Relaxed point defects in MgSe2Ca2F2 (R-3m)

Each is one defect in a periodic cell, named by the atoms that it adds and removes. Nearby atoms may have rearranged, and its site needn't be the most stable one. Unless it was free, the lattice is the bulk crystal's, which may come from another functional.

F in place of one Ca atom (Ca13F15Mg7Se14, charge -1), relaxed in r2SCAN:
49
Lattice="7.9135 6.8533 0 -1.9784 10.2799 0 0 4.5689 9.7919" pbc="T T T"
Mg 3.986 6.894 0.032
Mg 1.759 9.982 0.046
Mg 6.042 10.31 0.139
Se 2.218 12.441 1.206
Se 2.033 5.699 1.483
Se 0.112 2.294 1.551
Se -0.02 9.077 1.599
Se 4.043 9.107 1.612
Se 6.006 12.642 1.59
Se 3.988 16.077 1.619
Ca 0.079 4.63 3.343
Ca 2.082 7.987 3.389
Ca -0.021 11.337 3.428
Ca 4.054 11.397 3.373
Ca 1.967 14.904 3.363
Ca 5.919 14.894 3.444
Ca 6.039 8.021 3.476
F 3.749 13.638 4.039
F 0.062 13.673 3.975
F 0.25 6.834 4.12
F 3.964 6.776 4.134
F 2.059 10.273 4.064
F 6.054 10.417 4.093
F 5.997 17.134 4.082
F 5.979 14.011 5.457
F 5.517 8.374 5.599
F 0.383 11.611 5.602
F 0.075 4.574 5.674
F 2.052 8.036 5.72
F 3.975 11.422 5.678
F 1.82 14.789 5.653
Ca -0.005 13.674 6.427
Ca 3.943 13.737 6.383
F 4.069 15.919 6.435
Ca 4.14 6.814 6.494
Ca 0.054 6.858 6.457
Ca 1.992 10.262 6.452
Ca 5.959 10.384 6.476
Se -0.113 9.172 8.22
Se 1.972 5.716 8.283
Se 3.955 9.232 8.33
Se 2.007 12.552 8.286
Se 5.979 19.511 8.26
Se 5.895 12.678 8.365
Se 3.539 16.285 9.032
Mg 1.872 8.09 9.624
Mg -0.034 11.379 9.719
Mg 0.006 4.618 9.767
Mg 4.155 18.689 9.789

F in place of one Ca atom (Ca13F15Mg7Se14, charge -3), relaxed in r2SCAN:
49
Lattice="7.9135 6.8533 0 -1.9784 10.2799 0 0 4.5689 9.7919" pbc="T T T"
Mg 1.971 3.47 0.007
Mg 3.998 6.858 0.031
Mg 2.059 10.313 0.047
Mg 6 10.349 0.024
Se 2.031 5.733 1.527
Se 0.028 9.16 1.546
Se 3.983 15.965 1.47
Se 0.009 2.306 1.593
Se 4.064 9.108 1.619
Se 2.022 12.599 1.556
Se 5.975 12.653 1.577
Ca 0.056 4.659 3.376
Ca 1.981 8.034 3.359
Ca 4.018 11.387 3.387
Ca 0.074 11.488 3.381
Ca 6.038 7.737 3.49
Ca 2.092 14.905 3.456
Ca 5.804 15 3.523
F 6.16 17.225 4.049
F 3.714 6.811 4.127
F 0.173 6.859 4.144
F 2.077 10.239 4.11
F 3.866 13.524 4.117
F -0.001 13.822 4.12
F 6.035 10.621 4.196
F 3.937 15.996 4.721
F 5.477 8.403 5.529
F 0.477 11.683 5.595
F 6.025 14.288 5.611
F 0.095 4.63 5.749
F 1.994 8.066 5.733
F 3.955 11.421 5.755
F 1.897 14.775 5.777
Ca 4.151 6.801 6.406
Ca 3.989 13.833 6.432
Ca 0.091 6.891 6.508
Ca 2.02 10.291 6.496
Ca 5.966 10.375 6.497
Ca 0.007 13.69 6.504
Se 2.043 5.737 8.313
Se 3.996 9.134 8.316
Se 0.031 9.162 8.3
Se 5.962 12.605 8.347
Se 5.964 19.435 8.255
Se 2.051 12.596 8.359
Se 4.005 15.981 8.374
Mg 4.036 18.269 9.748
Mg 0 11.432 9.763
Mg -1.935 14.824 9.776

F in place of one Ca atom (Ca13F15Mg7Se14, charge -2, atomic moments summing to 0.6 μB), relaxed in r2SCAN:
49
Lattice="7.9135 6.8533 0 -1.9784 10.2799 0 0 4.5689 9.7919" pbc="T T T"
Mg 0.016 6.883 0.007
Mg 4.002 6.865 0.034
Mg -1.915 10.273 0.014
Mg 2 3.457 0.052
Mg 2.072 10.291 0.068
Mg 5.988 10.334 0.053
Se 2.045 5.727 1.516
Se 0.04 9.167 1.544
Se 4.011 15.973 1.452
Se 0.028 2.312 1.573
Se 4.084 9.105 1.619
Se 2.042 12.591 1.553
Se 5.99 12.653 1.571
Ca 0.066 4.655 3.383
Ca 1.988 8.036 3.366
Ca 4.032 11.384 3.389
Ca 0.089 11.49 3.39
Ca 6.051 7.742 3.509
Ca 2.109 14.907 3.459
Ca 5.814 15.006 3.536
F 6.169 17.232 4.041
F 3.718 6.812 4.117
F 0.174 6.859 4.134
F 2.082 10.244 4.102
F 3.871 13.523 4.107
F 0.006 13.822 4.11
F 6.043 10.593 4.179
F 3.94 15.993 4.721
F 5.459 8.402 5.541
F 0.466 11.683 5.601
F 6.014 14.275 5.616
F 0.084 4.625 5.749
F 1.987 8.064 5.736
F 3.954 11.426 5.752
F 1.887 14.779 5.778
Ca 4.126 6.804 6.389
Ca 3.969 13.833 6.41
Ca 0.079 6.882 6.481
Ca 2.016 10.298 6.472
Ca 5.947 10.377 6.475
Ca -0.005 13.694 6.483
Se 2.023 5.752 8.32
Se 3.965 9.13 8.32
Se -0.018 9.189 8.288
Se 5.959 12.595 8.349
Se 5.943 19.418 8.257
Se 2.028 12.592 8.355
Se 3.992 15.988 8.371
Mg 4.029 18.263 9.771

F in place of one Mg atom (Ca14F15Mg6Se14, charge -1), loosely relaxed in r2SCAN:
49
Lattice="7.9135 6.8533 0 -1.9784 10.2799 0 0 4.5689 9.7919" pbc="T T T"
Mg 2.012 3.32 0.003
Mg 0.01 6.91 0.021
Mg 3.915 6.92 0.133
Mg 1.886 10.201 0.092
Mg 4.041 13.928 0.152
Mg 6.247 10.446 0.395
Se 1.973 5.707 1.527
Se 2.061 12.544 1.468
Se 3.924 16.074 1.537
Se 0.095 2.323 1.641
Se 0.086 9.082 1.62
Se 5.965 12.63 1.636
Se 3.96 9.147 1.677
Ca 0.066 11.399 3.349
Ca 1.964 14.859 3.273
Ca 5.953 14.95 3.301
Ca 0.074 4.575 3.393
Ca 1.986 7.969 3.428
Ca 5.994 7.986 3.351
Ca 3.98 11.388 3.384
F 3.869 13.654 3.993
F 3.962 6.828 4.131
F 6.006 17.154 4.135
F 5.947 10.236 4.179
F 2.037 10.339 4.191
F 0.154 13.63 4.16
F 0.037 6.807 4.32
F 0.132 4.374 5.613
F 1.973 14.893 5.632
F 5.75 14.855 5.562
F 5.973 7.833 5.7
F 2.116 8.055 5.715
F 0.045 11.344 5.704
F 4.04 11.432 5.723
Ca 3.76 13.67 6.208
Ca 3.958 6.85 6.435
Ca 6.053 10.132 6.49
Ca 2.029 10.242 6.507
Ca -0.023 13.63 6.537
Ca 6.01 17.006 6.46
Ca -0.076 6.632 6.673
F 6.737 11.809 7.661
Se 2.117 5.694 8.244
Se 0.089 9.098 8.31
Se 4.064 9.146 8.314
Se 1.975 12.517 8.288
Se 5.945 19.17 8.273
Se 5.38 13.522 8.378
Se 4.068 15.618 8.383

F in place of one Mg atom (Ca14F15Mg6Se14, charge -3), loosely relaxed in r2SCAN:
49
Lattice="7.9135 6.8533 0 -1.9784 10.2799 0 0 4.5689 9.7919" pbc="T T T"
Mg 2.036 3.429 0.014
Mg -0.021 6.875 0.026
Mg 6.054 9.873 0.047
Mg 1.847 10.283 0.03
Mg 4.037 13.642 0.012
Mg 4.34 6.917 0.06
F 5.879 7.991 0.756
Se 2.046 5.761 1.508
Se 1.984 12.541 1.521
Se 5.976 12.488 1.531
Se 0.242 2.461 1.644
Se -0.007 9.076 1.565
Se 3.722 9.301 1.605
Se 3.911 15.663 1.673
Ca 6.011 7.941 3.039
Ca 1.977 7.996 3.342
Ca 0.016 11.37 3.329
Ca 5.971 14.822 3.3
Ca 0.046 4.611 3.353
Ca 3.966 11.42 3.364
Ca 1.918 14.8 3.369
F 3.932 6.831 4.109
F 5.983 10.305 4.095
F 5.949 17.159 4.062
F 0.039 6.839 4.172
F 1.923 10.283 4.172
F 0.101 13.636 4.229
F 3.924 13.585 4.188
F 0.112 4.516 5.647
F 5.944 7.948 5.56
F 3.907 11.232 5.642
F 5.921 14.933 5.587
F 2.023 8.025 5.677
F 0.003 11.351 5.692
F 1.993 14.882 5.681
Ca 4.021 6.864 6.435
Ca 5.989 10.195 6.394
Ca 3.907 13.746 6.438
Ca 5.942 17.108 6.419
Ca 0.083 6.83 6.476
Ca 1.985 10.256 6.492
Ca -0.004 13.69 6.553
Se 5.907 12.549 7.846
Se 2.072 5.763 8.224
Se 5.938 19.309 8.225
Se 0.008 9.089 8.285
Se 4.012 9.139 8.288
Se 2.009 12.54 8.28
Se 3.99 15.956 8.285

Se in place of one F atom (Ca14F13Mg7Se15, charge -1), loosely relaxed in r2SCAN:
49
Lattice="7.9135 6.8533 0 -1.9784 10.2799 0 0 4.5689 9.7919" pbc="T T T"
Mg 2.014 3.417 0.009
Mg 0.078 6.903 0.045
Mg 1.912 10.223 0.006
Mg 5.944 10.188 0.038
Mg 3.909 13.783 0.033
Mg 7.897 6.91 0.069
Se 5.937 12.526 1.392
Se 0.017 2.288 1.513
Se 1.982 5.707 1.48
Se -0.013 9.145 1.503
Se 3.928 9.145 1.489
Se 2.004 12.57 1.464
Se 3.949 16 1.516
Ca 0.019 4.571 3.295
Ca 1.96 7.982 3.308
Ca 5.803 8.076 3.332
Ca 3.958 11.415 3.302
Ca 0.156 11.506 3.327
Ca 5.914 14.66 3.309
Ca 1.969 14.874 3.31
F 0.116 6.782 4.032
F 2.11 10.181 4.042
F 5.958 10.454 4.037
F 3.802 13.633 4.032
F -0.009 13.855 4.046
F 3.843 6.784 4.058
Se 5.965 17.104 4.57
F 5.286 8.405 5.531
F 0.733 11.83 5.505
F 5.91 13.985 5.497
F 0.02 4.563 5.659
F 1.958 7.974 5.659
F 3.957 11.414 5.656
F 1.975 14.87 5.663
Ca 0.009 6.798 6.402
Ca 3.906 6.872 6.411
Ca 2.046 10.253 6.401
Ca 5.923 10.366 6.404
Ca 3.895 13.646 6.404
Ca 0.045 13.751 6.406
Ca 5.922 17.154 7.141
Se 1.975 5.712 8.279
Se 0.093 9.061 8.283
Se 3.969 9.142 8.301
Se 1.98 12.548 8.3
Se 5.921 12.566 8.328
Se 3.831 15.918 8.291
Se 5.938 19.568 8.306
Mg 3.958 11.404 9.79

Se in place of one Ca atom (Ca13F14Mg7Se15, charge +2), relaxed in r2SCAN:
49
Lattice="7.9135 6.8533 0 -1.9784 10.2799 0 0 4.5689 9.7919" pbc="T T T"
Mg 2.204 3.315 0.146
Mg 0.106 6.905 0.136
Mg 5.912 10.167 0.148
Mg -0.023 0.246 0.164
Mg 1.784 10.133 0.155
Mg 3.853 13.772 0.152
Se 1.989 5.672 1.437
Se 5.928 12.581 1.416
Se 0.048 2.402 1.507
Se -0.115 9.121 1.512
Se 3.932 9.129 1.477
Se 2.027 12.454 1.521
Se 3.973 16.017 1.465
Ca 0.004 4.618 3.331
Ca 1.971 7.982 3.321
Ca 3.992 11.397 3.312
Ca 1.981 14.847 3.316
Ca 5.958 7.987 3.374
Ca -0.041 11.403 3.415
Ca 5.891 14.874 3.39
F 3.896 6.815 4.048
F 5.92 17.146 3.977
F 0.046 6.834 4.055
F 2.012 10.225 4.062
F 5.967 10.347 4.054
F 3.908 13.677 4.052
F 0.013 13.776 4.057
F 5.643 8.159 5.611
F 3.963 11.412 5.645
F 0.281 11.593 5.635
F 5.939 14.529 5.63
F 0.017 4.539 5.674
F 1.936 7.999 5.672
F 2.021 14.877 5.663
Ca -0.008 6.787 6.374
Ca 3.901 6.894 6.365
Ca 2.021 10.315 6.37
Ca 5.896 10.291 6.373
Ca 0.081 13.744 6.368
Ca 3.978 13.651 6.372
Se 5.928 17.138 7.053
Se -0.17 9.256 8.138
Se 4.11 16.071 8.142
Se 5.933 19.232 8.141
Se 1.979 5.71 8.285
Se 3.912 9.118 8.277
Se 5.981 12.524 8.285
Se 1.999 12.622 8.281
Mg 3.963 11.419 9.758

Se in place of one Ca atom (Ca13F14Mg7Se15, charge -2), loosely relaxed in r2SCAN:
49
Lattice="7.9135 6.8533 0 -1.9784 10.2799 0 0 4.5689 9.7919" pbc="T T T"
Mg 0.068 6.728 0.013
Mg 3.977 6.815 0.039
Mg 3.893 13.562 0.044
Mg 0.002 0.127 0.113
Se 1.999 5.662 1.527
Se 0.001 9.09 1.503
Se 5.914 12.532 1.53
Se 3.974 15.939 1.51
Se -0.011 2.299 1.588
Se 4.013 9.081 1.556
Se 1.932 12.463 1.568
Ca 0.001 4.616 3.379
Ca 2.059 7.9 3.357
Ca 3.932 11.345 3.395
Ca 1.967 14.737 3.355
Ca 5.93 14.799 3.357
Ca 5.932 7.997 3.472
Ca -0.043 11.397 3.47
F 5.92 17.023 3.89
F 1.912 3.573 4.087
F 3.947 6.614 4.084
F 0.081 6.856 4.079
F 2.079 10.035 4.089
F 5.992 10.475 4.083
F 3.876 13.645 4.088
F 4.703 8.654 5.3
F 1.1 11.942 5.349
F 5.911 14.365 5.572
F 0.004 4.648 5.727
F 1.962 7.877 5.71
F 3.988 11.435 5.719
F 1.979 14.81 5.715
Se 5.887 18.327 6.181
Ca 2.092 10.214 6.442
Ca 5.926 10.268 6.403
Ca 0.028 13.649 6.413
Ca 3.943 6.836 6.464
Ca -0.028 6.86 6.47
Ca 3.934 13.686 6.465
Se 1.956 5.657 8.301
Se 0.043 9.099 8.279
Se 1.991 12.496 8.345
Se 5.946 12.518 8.334
Se 3.905 15.928 8.315
Se 5.93 19.293 8.345
Se 3.991 9.083 8.372
Mg 5.933 14.877 9.733
Mg 1.942 7.972 9.781
Mg 2.004 14.78 9.787

Se in place of one Ca atom (Ca13F14Mg7Se15, charge -4), loosely relaxed in r2SCAN:
49
Lattice="7.9135 6.8533 0 -1.9784 10.2799 0 0 4.5689 9.7919" pbc="T T T"
Mg 3.988 13.685 0.011
Mg 3.96 6.852 0.052
Mg 2.014 10.26 0.092
Mg 5.951 17.08 0.375
Se -0.019 2.543 1.517
Se 1.99 5.717 1.517
Se 3.723 15.842 1.54
Se 0.244 8.996 1.573
Se 4.051 9.138 1.593
Se 5.903 12.659 1.605
Se 1.885 12.464 1.658
F 5.928 17.137 2.549
Ca 0.011 4.715 3.403
Ca 5.963 7.948 3.362
Ca 2.139 7.965 3.436
Ca 3.976 11.417 3.444
Ca 1.877 14.732 3.414
Ca 5.85 14.98 3.447
Ca -0.191 11.37 3.466
F 3.846 6.609 4.137
F 6.042 10.579 4.145
F 3.773 13.668 4.15
F 0.296 6.844 4.179
F 2.155 10.133 4.173
F -0.119 13.832 4.177
F 4.771 8.716 5.259
F 5.999 13.793 5.421
Se 5.516 17.133 5.427
F 0.687 11.774 5.522
F 0.046 4.587 5.793
F 2.049 7.942 5.794
F 3.989 11.476 5.775
F 1.959 14.797 5.782
Ca 4.141 6.862 6.434
Ca 0.052 6.84 6.527
Ca 2.071 10.243 6.476
Ca 5.973 10.261 6.456
Ca -0.001 13.669 6.546
Ca 4.025 13.771 6.496
Se 2.039 5.723 8.348
Se 3.994 9.099 8.344
Se 0.039 9.176 8.258
Se 2.05 12.546 8.338
Se 5.962 12.559 8.409
Se 3.908 15.943 8.478
Se 5.95 19.543 8.452
Mg 1.955 8.035 9.79
Mg -0.013 11.401 9.779
Mg 5.976 14.938 9.776

Se in place of one Ca atom (Ca13F14Mg7Se15, charge +1, atomic moments summing to 0.6 μB), loosely relaxed in r2SCAN:
49
Lattice="7.9135 6.8533 0 -1.9784 10.2799 0 0 4.5689 9.7919" pbc="T T T"
Mg -0.014 0.188 0.136
Mg 2.147 3.343 0.116
Mg 0.09 6.905 0.121
Mg 1.854 10.178 0.106
Mg 5.901 10.187 0.105
Mg 3.868 13.747 0.116
Se 1.991 5.678 1.449
Se 5.93 12.584 1.419
Se 0.028 2.369 1.51
Se -0.061 9.14 1.514
Se 3.95 9.123 1.5
Se 1.997 12.487 1.53
Se 3.964 16.008 1.478
Ca -0.001 4.62 3.309
Ca 1.988 7.979 3.315
Ca 3.983 11.404 3.302
Ca 1.97 14.841 3.313
Ca 5.965 7.981 3.373
Ca -0.044 11.404 3.404
Ca 5.9 14.885 3.374
F 0.06 6.838 4.042
F 5.968 10.368 4.049
F 3.895 13.678 4.046
F 5.926 17.142 3.962
F 3.9 6.794 4.055
F 2.032 10.213 4.058
F -0.015 13.791 4.053
F 5.595 8.192 5.589
F 3.964 11.414 5.64
F 0.358 11.635 5.598
F 5.933 14.459 5.593
F 0.009 4.561 5.654
F 1.956 7.989 5.657
F 1.997 14.859 5.652
Ca -0.01 6.797 6.368
Ca 3.914 6.88 6.381
Ca 2.023 10.302 6.373
Ca 5.906 10.292 6.376
Ca 0.066 13.748 6.371
Ca 3.966 13.658 6.379
Se 5.947 17.151 7.266
Se -0.067 9.175 8.162
Se 3.946 15.967 8.202
Se 5.962 19.372 8.177
Se 1.961 5.728 8.287
Se 3.938 9.125 8.288
Se 5.966 12.529 8.29
Se 1.974 12.59 8.29
Mg 3.963 11.423 9.768

Se in place of one Ca atom (Ca13F14Mg7Se15, charge -3, atomic moments summing to 0.7 μB), loosely relaxed in r2SCAN:
49
Lattice="7.9135 6.8533 0 -1.9784 10.2799 0 0 4.5689 9.7919" pbc="T T T"
Mg 2.013 10.231 0.011
Mg 3.941 13.623 0.023
Mg 3.974 6.807 0.06
Mg -1.969 10.308 0.115
Se 1.975 5.656 1.518
Se 0.077 9.088 1.547
Se 5.912 12.489 1.52
Se -0.005 2.276 1.561
Se 4.022 9.078 1.566
Se 1.931 12.47 1.571
Se 3.913 15.935 1.557
Ca 5.938 14.715 3.321
Ca -0.002 4.569 3.397
Ca 2.061 7.89 3.372
Ca 3.905 11.336 3.411
Ca 1.961 14.731 3.372
Ca 5.982 7.977 3.518
Ca -0.088 11.382 3.52
F 5.936 16.868 3.668
F 1.931 3.613 4.103
F 3.917 6.604 4.114
F 0.091 6.826 4.08
F 2.084 10.022 4.122
F 5.958 10.518 4.089
F 3.864 13.619 4.094
F 4.66 8.672 5.305
F 1.174 11.988 5.342
F 5.909 14.32 5.555
F -0.002 4.686 5.738
F 1.947 7.874 5.727
F 3.996 11.438 5.739
F 1.989 14.815 5.739
Se 5.89 18.438 5.827
Ca 2.102 10.227 6.449
Ca 5.959 10.241 6.421
Ca -0.009 13.621 6.438
Ca 3.94 6.84 6.468
Ca -0.034 6.863 6.485
Ca 3.929 13.679 6.471
Se 1.969 5.673 8.303
Se 0.035 9.132 8.265
Se 5.93 12.528 8.346
Se 3.924 15.951 8.308
Se 3.978 9.086 8.375
Se 2.006 12.502 8.361
Se 5.934 19.472 8.51
Mg 5.943 14.858 9.726
Mg 1.933 7.971 9.779
Mg 0.015 11.359 9.79

Se in place of one Mg atom (Ca14F14Mg6Se15, charge -2), loosely relaxed in r2SCAN:
49
Lattice="7.9135 6.8533 0 -1.9784 10.2799 0 0 4.5689 9.7919" pbc="T T T"
Se -1.225 10.458 1.206
Se 0.313 8.623 1.421
Se -0.147 2.643 1.528
Se 1.968 5.666 1.495
Se 3.953 9.128 1.512
Se 1.94 12.504 1.485
Se 5.855 12.592 1.493
Se 3.699 15.875 1.572
Ca 6.01 7.958 3.206
Ca 5.93 15.012 3.153
Ca 3.954 11.417 3.299
Ca 1.905 14.789 3.344
Ca -0.059 4.708 3.379
Ca 2.091 7.944 3.402
Ca -0.002 11.535 3.383
F 3.957 6.809 4.112
F 1.939 10.268 4.074
F 5.913 10.379 4.143
F 3.917 13.644 4.08
F 0.046 6.878 4.177
F -0.059 13.736 4.177
F 5.912 17.198 4.208
F 5.89 8.034 5.583
F 3.903 11.38 5.621
F 1.993 14.829 5.647
F 5.897 14.865 5.562
F -0.027 4.58 5.691
F 2.028 8.05 5.665
F 0.022 11.417 5.686
Ca 4.002 6.879 6.414
Ca 1.977 10.285 6.412
Ca 3.954 13.703 6.385
Ca -0.032 6.808 6.483
Ca 5.938 10.289 6.478
Ca -0.038 13.727 6.526
Ca 5.908 17.114 6.453
Se 2.078 5.789 8.112
Se -0.008 9.104 8.193
Se 1.996 12.535 8.195
Se 5.847 12.6 8.205
Se 5.912 19.332 8.203
Se 3.933 9.145 8.252
Se 3.936 15.981 8.256
Mg -0.089 11.262 9.629
Mg 1.872 14.829 9.725
Mg 5.845 14.815 9.72
Mg 1.957 7.921 9.765
Mg 3.972 11.418 9.771
Mg 3.951 18.345 9.777

Se in place of one Mg atom (Ca14F14Mg6Se15, charge -4), relaxed in r2SCAN:
49
Lattice="7.9135 6.8533 0 -1.9784 10.2799 0 0 4.5689 9.7919" pbc="T T T"
Mg 1.971 3.4 0.009
Mg -0.009 6.848 0.015
Mg 3.964 6.844 0.018
Se 5.957 17.137 0.948
Se 1.986 5.691 1.488
Se 4.083 9.148 1.503
Se 1.926 12.421 1.476
Se 5.857 12.653 1.49
Se -0.016 2.952 1.66
Se 0.568 8.78 1.676
Se 3.401 15.639 1.653
Ca 6.176 7.842 2.844
Ca -0.241 11.274 2.883
Ca 5.931 15.127 2.86
Ca 3.964 11.407 3.342
Ca -0.064 4.857 3.501
Ca 2.264 7.894 3.485
Ca 1.753 14.627 3.47
F 2.221 10.153 4.14
F 3.725 13.531 4.148
F 5.923 17.149 4.125
F 3.931 6.593 4.226
F 5.926 10.602 4.217
F 1.783 3.551 4.266
F 0.213 6.931 4.295
F 0.066 11.372 5.548
F 5.9 8.041 5.556
F 5.862 14.846 5.558
F 3.915 11.401 5.725
F -0.043 4.631 5.813
F 2.105 8.044 5.767
F 1.949 14.729 5.767
Ca 1.974 10.297 6.392
Ca 3.951 13.703 6.397
Ca 5.931 17.093 6.352
Ca 4.04 6.862 6.463
Ca 5.951 10.289 6.487
Ca -0.066 13.69 6.537
Ca -0.01 6.847 6.555
Se 5.925 19.254 8.146
Se 2.092 5.778 8.174
Se 3.949 9.143 8.245
Se -0.009 9.167 8.206
Se 1.971 12.532 8.237
Se 5.818 12.628 8.192
Se 3.977 15.975 8.251
Mg 1.896 14.792 9.756
Mg 5.979 14.82 9.759
Mg 3.958 18.321 9.753

Se in place of one Mg atom (Ca14F14Mg6Se15, charge -1, atomic moments summing to 0.6 μB), loosely relaxed in r2SCAN:
49
Lattice="7.9135 6.8533 0 -1.9784 10.2799 0 0 4.5689 9.7919" pbc="T T T"
Se -1.518 10.378 1.131
Se 0.263 8.777 1.423
Se -0.104 2.608 1.498
Se 1.967 5.713 1.5
Se 3.96 9.139 1.51
Se 1.913 12.505 1.494
Se 5.888 12.598 1.499
Se 3.746 15.898 1.57
Ca 5.96 8 3.282
Ca -0.044 11.45 3.339
Ca 3.949 11.418 3.295
Ca 5.902 14.912 3.27
Ca -0.033 4.687 3.381
Ca 2.073 7.955 3.408
Ca 1.901 14.783 3.358
F 3.962 6.827 4.114
F 1.94 10.258 4.072
F 5.932 10.325 4.125
F -0.056 13.699 4.147
F 3.934 13.666 4.081
F 0.025 6.886 4.166
F 5.91 17.172 4.185
F 5.898 8.023 5.612
F 0.019 11.41 5.649
F 3.919 11.384 5.612
F 1.978 14.831 5.65
F 5.901 14.856 5.599
F -0.011 4.585 5.683
F 2.028 8.03 5.675
Ca 3.987 6.872 6.433
Ca 1.983 10.285 6.405
Ca 3.951 13.697 6.401
Ca -0.013 6.807 6.504
Ca 5.951 10.292 6.481
Ca -0.036 13.718 6.511
Ca 5.928 17.124 6.45
Se 2.085 5.767 8.181
Se 0.004 9.122 8.207
Se 1.988 12.535 8.203
Se 5.855 12.602 8.212
Se 5.926 19.336 8.207
Se 3.948 9.151 8.26
Se 3.954 15.995 8.25
Mg -0.064 11.307 9.633
Mg 1.995 7.976 9.722
Mg 3.973 11.446 9.747
Mg 1.981 14.847 9.68
Mg 5.862 14.825 9.695
Mg 3.973 18.324 9.749

Se in place of one Mg atom (Ca14F14Mg6Se15, charge -3, atomic moments summing to 0.6 μB), loosely relaxed in r2SCAN:
49
Lattice="7.9135 6.8533 0 -1.9784 10.2799 0 0 4.5689 9.7919" pbc="T T T"
Mg 1.962 3.401 0.004
Mg 3.928 6.864 0
Se -1.787 10.069 1.031
Se 1.952 5.707 1.497
Se 4.064 9.145 1.525
Se 1.925 12.46 1.492
Se 5.861 12.658 1.485
Se -0.036 2.823 1.632
Se 5.419 5.468 1.634
Se 0.518 8.839 1.588
Ca 6.138 7.875 3.01
Ca -0.178 11.324 3.041
Ca 5.904 15.01 3.058
Ca 3.958 11.419 3.334
Ca -0.058 4.792 3.446
Ca 1.793 14.681 3.438
Ca 2.188 7.919 3.46
F 2.142 10.197 4.118
F 3.82 13.599 4.124
F 3.901 6.66 4.201
F 0.125 6.924 4.232
F 5.926 10.542 4.19
F -0.144 13.773 4.218
F 5.93 17.134 4.159
F 5.894 8.03 5.507
F 0.054 11.363 5.536
F 5.876 14.834 5.565
F 2.056 8.037 5.739
F 3.919 11.412 5.697
F 1.964 14.756 5.735
F -0.023 4.628 5.765
Ca 1.973 10.295 6.393
Ca 3.961 13.695 6.412
Ca 5.938 17.088 6.388
Ca -0.006 6.838 6.538
Ca 4.016 6.863 6.456
Ca 5.952 10.297 6.477
Ca -0.055 13.703 6.517
Se 5.919 19.275 8.143
Se 2.083 5.772 8.196
Se 3.942 9.143 8.238
Se 0.002 9.155 8.212
Se 1.975 12.54 8.224
Se 5.853 12.608 8.236
Se 3.97 15.982 8.256
Mg 1.959 14.839 9.726
Mg -0.032 11.401 9.765
Mg 5.963 14.832 9.765
Mg 3.955 18.353 9.763

Ca in place of one F atom (Ca15F13Mg7Se14, charge +1), relaxed in r2SCAN:
49
Lattice="7.9135 6.8533 0 -1.9784 10.2799 0 0 4.5689 9.7919" pbc="T T T"
Mg 2.01 3.503 0.002
Mg 3.88 6.864 0.006
Se -0.004 2.469 1.494
Se 0.122 9.038 1.46
Se 3.926 9.15 1.504
Se 5.941 12.531 1.496
Se 1.999 12.587 1.499
Se 3.855 15.91 1.465
Se 1.976 5.723 1.555
Ca 5.953 17.16 2.293
Ca 3.954 11.426 3.322
Ca 0.029 4.566 3.401
Ca 1.943 7.988 3.388
Ca 1.983 14.895 3.371
Ca 5.632 8.191 3.504
Ca 0.327 11.598 3.523
Ca 5.917 14.5 3.495
F 3.899 13.636 4.141
F 0.024 6.785 4.167
F 3.878 6.873 4.154
F 2.072 10.27 4.155
F 5.9 10.371 4.151
F 0.061 13.777 4.165
F 0.006 4.56 5.734
F 1.966 7.997 5.709
F 5.784 8.085 5.738
F 3.95 11.422 5.696
F 0.159 11.492 5.748
F 5.918 14.684 5.739
F 1.987 14.868 5.698
Ca 5.949 17.094 6.33
Ca 0.019 6.865 6.493
Ca 3.947 6.858 6.493
Ca 2.016 10.262 6.512
Ca 5.905 10.303 6.477
Ca 0.033 13.716 6.488
Ca 3.909 13.687 6.479
Se 3.968 15.99 8.243
Se 5.936 19.32 8.202
Se 2.01 5.731 8.286
Se -0.009 9.135 8.256
Se 3.961 9.14 8.31
Se 1.976 12.567 8.299
Se 5.888 12.58 8.285
Mg -0.014 4.493 9.194
Mg 0.022 11.336 9.766
Mg 2.037 14.869 9.771
Mg 5.896 14.887 9.758
Mg 3.962 18.209 9.754

Ca in place of one F atom (Ca15F13Mg7Se14, charge +3), loosely relaxed in r2SCAN:
49
Lattice="7.9135 6.8533 0 -1.9784 10.2799 0 0 4.5689 9.7919" pbc="T T T"
Mg 2.056 3.488 0.003
Mg 0.028 6.779 0.012
Mg 7.895 6.879 0.029
Se 3.707 9.202 1.354
Se 5.982 12.318 1.392
Se 2.166 12.736 1.392
Se 1.998 5.718 1.524
Se 0.023 2.148 1.72
Se -0.097 9.184 1.709
Se 4.053 16.082 1.709
Ca 5.433 8.291 3.182
Ca 0.506 11.71 3.19
Ca 5.933 14.276 3.182
Ca 3.954 11.424 3.343
Ca 0.079 4.475 3.362
Ca 1.861 7.977 3.369
Ca 2.02 14.97 3.376
Ca 5.943 17.136 3.687
F -0.041 6.7 4.151
F 3.863 6.977 4.176
F 2.064 10.336 4.158
F 5.835 10.321 4.151
F 3.98 13.611 4.168
F 0.144 13.745 4.161
F -0.506 11.161 5.187
F 6.004 15.433 5.182
F 4.481 18.009 5.184
F 0.025 4.534 5.694
F 1.923 7.973 5.696
F 3.957 11.414 5.723
F 1.958 14.892 5.699
Ca 0.043 6.84 6.474
Ca 3.889 6.806 6.495
Ca 2.067 10.192 6.488
Ca 5.975 10.37 6.469
Ca 3.822 13.648 6.486
Ca -0.028 13.793 6.49
Ca 5.975 17.144 6.811
Se 4.065 9.134 8.239
Se 1.857 12.517 8.234
Se 3.909 15.951 8.197
Se 0.072 9.056 8.307
Se 5.914 12.595 8.279
Se 1.941 5.738 8.363
Se 5.954 19.478 8.356
Mg 3.876 11.422 9.735
Mg 5.872 14.781 9.697
Mg 1.911 14.908 9.696
Mg 4.048 18.251 9.7
